Relaxed structures from a DFT study of Cu substituting for Ru at the Σ9 (221)[1-10] symmetric tilt grain boundary in CsCl-type RuAl

They can include metastable forms and reference structures, such as a clean host or a free molecule. Learned potentials proposed many of the starting structures, and made any amorphous part.

A bicrystal and its third vector (Al72CuRu71), relaxed in r2SCAN:
144
Lattice="6.328 6.328 -0.0046 -6.328 6.328 -0.0046 0 -0.0177 24.4379" pbc="T T T"
Al 0 2.812 0.027
Ru -2.108 4.209 0.005
Ru 2.109 4.209 0
Al -4.213 5.722 0.005
Al 0 5.717 0.003
Al 4.213 5.722 0
Al -2.109 9.144 -0.001
Al 2.109 9.144 0.003
Ru 0 10.539 -0.003
Ru -4.215 7.875 1.266
Ru 0 7.873 1.259
Ru 4.215 7.875 1.271
Al 0 12.606 1.647
Al -2.107 6.269 1.677
Al 2.108 6.269 1.672
Ru -4.217 4.907 2.193
Ru 0 4.906 2.193
Ru 4.218 4.907 2.189
Al 0 9.948 2.639
Al -2.107 3.622 2.661
Al 2.108 3.622 2.656
Ru -2.11 8.447 2.938
Ru 2.11 8.447 2.942
Ru 0 2.114 2.951
Al -4.214 7.013 3.686
Al 0 7.011 3.675
Al 4.214 7.013 3.691
Ru 0 11.974 4.126
Ru -2.107 5.636 4.171
Ru 2.107 5.636 4.167
Al 0 4.172 4.647
Al -2.107 10.528 4.648
Al 2.107 10.528 4.653
Ru -2.118 2.82 5.104
Ru 2.119 2.82 5.1
Ru 0 9.143 5.083
Al 0 1.439 5.572
Al -2.107 7.771 5.562
Al 2.107 7.771 5.566
Ru -4.216 6.331 6.108
Ru 0 6.299 6.091
Ru 4.217 6.331 6.113
Al 0 11.244 6.547
Al -2.115 4.886 6.671
Al 2.115 4.885 6.667
Ru 0 3.508 7.133
Ru -2.076 9.849 7.152
Ru 2.077 9.85 7.157
Al 0 8.392 7.522
Al -2.109 2.131 7.587
Al 2.11 2.131 7.582
Ru 0 0.647 8.074
Ru -2.1 7.036 8.058
Ru 2.101 7.036 8.062
Al 4.162 5.659 8.548
Al -4.162 5.659 8.552
Al 0 5.672 8.553
Cu 0 10.508 9.078
Ru -2.106 4.213 9.246
Ru 2.106 4.213 9.241
Al 0 2.708 9.571
Al -2.172 9.018 9.594
Al 2.172 9.018 9.599
Ru -4.243 7.723 10.04
Ru 4.243 7.723 10.045
Ru 0 7.851 10.041
Al -2.131 6.351 10.542
Al 2.131 6.351 10.547
Al 0 0.033 10.561
Ru 4.385 4.741 10.949
Ru -4.385 4.741 10.954
Ru 0 4.783 10.959
Al -2.143 3.506 11.98
Al 2.143 3.506 11.976
Ru 0 2.136 12.237
Al -4.232 6.903 12.224
Al 0 6.906 12.202
Al 4.232 6.903 12.228
Ru -2.117 8.405 12.225
Ru 2.117 8.405 12.229
Al 0 9.776 12.476
Ru 0 4.731 13.5
Ru -4.181 4.753 13.498
Ru 4.181 4.752 13.493
Al 0 0.015 13.907
Al -2.101 6.364 13.882
Al 2.101 6.364 13.886
Ru -4.217 7.708 14.419
Ru 0 7.712 14.404
Ru 4.217 7.708 14.424
Al 0 2.651 14.886
Al -2.099 9.005 14.866
Al 2.099 9.005 14.87
Ru -2.096 4.173 15.143
Ru 2.096 4.173 15.138
Ru 0 10.52 15.196
Al -4.219 5.61 15.91
Al 0 5.611 15.909
Al 4.219 5.61 15.906
Ru 0 0.654 16.41
Ru -2.108 6.984 16.381
Ru 2.108 6.984 16.386
Al -2.11 2.1 16.876
Al 2.11 2.1 16.872
Al 0 8.43 16.863
Ru 0 3.477 17.32
Ru -2.11 9.802 17.308
Ru 2.11 9.802 17.313
Al -2.109 4.844 17.777
Al 2.11 4.844 17.773
Al 0 11.171 17.791
Ru -4.217 6.292 18.327
Ru 0 6.292 18.329
Ru 4.217 6.292 18.332
Al 0 1.414 18.899
Al -2.109 7.739 18.879
Al 2.109 7.739 18.884
Ru 2.11 2.783 19.348
Ru 0 9.106 19.347
Ru -2.11 2.783 19.353
Al 0 4.158 19.799
Al -2.107 10.484 19.79
Al 2.108 10.484 19.794
Ru -2.111 5.599 20.276
Ru 2.111 5.599 20.271
Ru 0 11.931 20.278
Al -4.217 6.976 20.755
Al 0 6.971 20.754
Al 4.218 6.976 20.759
Ru 0 2.08 21.515
Ru -2.106 8.407 21.498
Ru 2.107 8.407 21.503
Al -2.111 3.587 21.794
Al 2.111 3.587 21.789
Al 0 9.916 21.787
Ru 4.219 4.871 22.249
Ru -4.219 4.871 22.254
Ru 0 4.871 22.251
Al -2.11 6.231 22.772
Al 2.11 6.231 22.767
Al 0 12.559 22.775
Ru -4.219 7.841 23.171
Ru 0 7.837 23.17
Ru 4.22 7.841 23.175

A bicrystal and its third vector (Al24CuRu23), relaxed in r2SCAN:
48
Lattice="4.2186 0 0 2.1093 6.328 0.0021 -0.0001 0.0081 24.4353" pbc="T T T"
Al 4.219 2.825 0.057
Ru 2.11 1.552 1.265
Al 2.11 6.284 1.656
Ru 4.219 4.914 2.183
Al 2.11 3.622 2.654
Ru 4.219 2.126 2.956
Al 2.11 0.696 3.692
Ru 2.11 5.647 4.127
Al 4.219 4.194 4.653
Ru 2.11 2.828 5.114
Al 4.219 1.433 5.578
Ru 4.219 6.308 6.105
Al 2.109 4.922 6.568
Ru 4.219 3.528 7.215
Al 2.109 2.062 7.536
Ru 4.218 0.67 8.086
Al 4.218 5.712 8.542
Cu 2.109 4.178 9.112
Al 4.218 2.658 9.623
Ru 2.109 1.46 10.04
Al 2.109 6.31 10.581
Ru 4.218 4.763 10.894
Al 2.109 0.589 12.212
Ru 4.218 2.125 12.219
Al 2.109 3.522 12.328
Ru 4.218 4.798 13.488
Al 4.218 0.076 13.9
Ru 2.109 1.439 14.4
Al 4.218 2.726 14.867
Ru 2.109 4.236 15.175
Al 4.218 5.669 15.896
Ru 4.218 0.719 16.392
Al 2.109 2.161 16.858
Ru 4.219 3.534 17.315
Al 2.109 4.903 17.776
Ru 2.109 0.025 18.326
Al 4.219 1.474 18.886
Ru 2.109 2.84 19.343
Al 4.219 4.216 19.79
Ru 2.11 5.662 20.269
Al 2.11 0.706 20.753
Ru 4.219 2.139 21.507
Al 2.11 3.651 21.78
Ru 4.219 4.933 22.242
Al 2.11 6.292 22.764
Ru 2.11 1.577 23.167
Ru 2.11 4.223 24.425
Al 4.219 5.736 24.431
